Relaxed crystal structures

WTeSe (Pm), relaxed in r2SCAN+rVV10:
{"group": "Pm", "cell": {"a": 5.917, "b": 3.426, "c": 7.272, "beta": 107.48}, "sites": [["W", "1a", 0, 0, 0], ["W", "1b", 0.479, 0.5, 0.0016], ["Se", "1a", 0.4115, 0, 0.2387], ["Se", "1a", 0.2379, 0, 0.7635], ["Te", "1b", 0.9191, 0.5, 0.263], ["Te", "1b", 0.7233, 0.5, 0.7383]]}

TlLuTeSe (P21/m), relaxed in r2SCAN+rVV10:
{"group": "P2_1/m", "cell": {"a": 7.238, "b": 4.212, "c": 8.299, "beta": 107.14}, "sites": [["Lu", "2e", 0.2371, 0.25, 1.0009], ["Tl", "2e", 0.7802, 0.25, 0.5115], ["Se", "2e", 0.9759, 0.25, 0.1874], ["Te", "2e", 0.5057, 0.25, 0.7747]]}

TlLuTeSe (R3m), relaxed in r2SCAN+rVV10:
{"group": "R3m", "cell": {"a": 4.203, "c": 23.774}, "sites": [["Lu", "3a", 0, 0, 0], ["Tl", "3a", 0, 0, 0.5081], ["Se", "3a", 0, 0, 0.2722], ["Te", "3a", 0, 0, 0.7427]]}

OsTeSe (Pmn21), relaxed in r2SCAN+rVV10:
{"group": "Pmn2_1", "cell": {"a": 3.941, "b": 5.078, "c": 6.208}, "sites": [["Os", "2a", 0, 0.7397, 0], ["Te", "2a", 0, 0.969, 0.371], ["Se", "2a", 0, 0.5343, 0.6314]]}

WTeSe (Cm), relaxed in r2SCAN+rVV10:
{"group": "Cm", "cell": {"a": 5.919, "b": 10.236, "c": 7.229, "beta": 103.94}, "sites": [["W", "2a", 0, 0, 0], ["W", "4b", 0.0018, 0.3334, 0.0016], ["Te", "2a", 0.4114, 0, 0.2689], ["Se", "4b", 0.4024, 0.3336, 0.2294], ["Se", "2a", 0.2677, 0, 0.7748], ["Te", "4b", 0.2561, 0.3323, 0.7341]]}
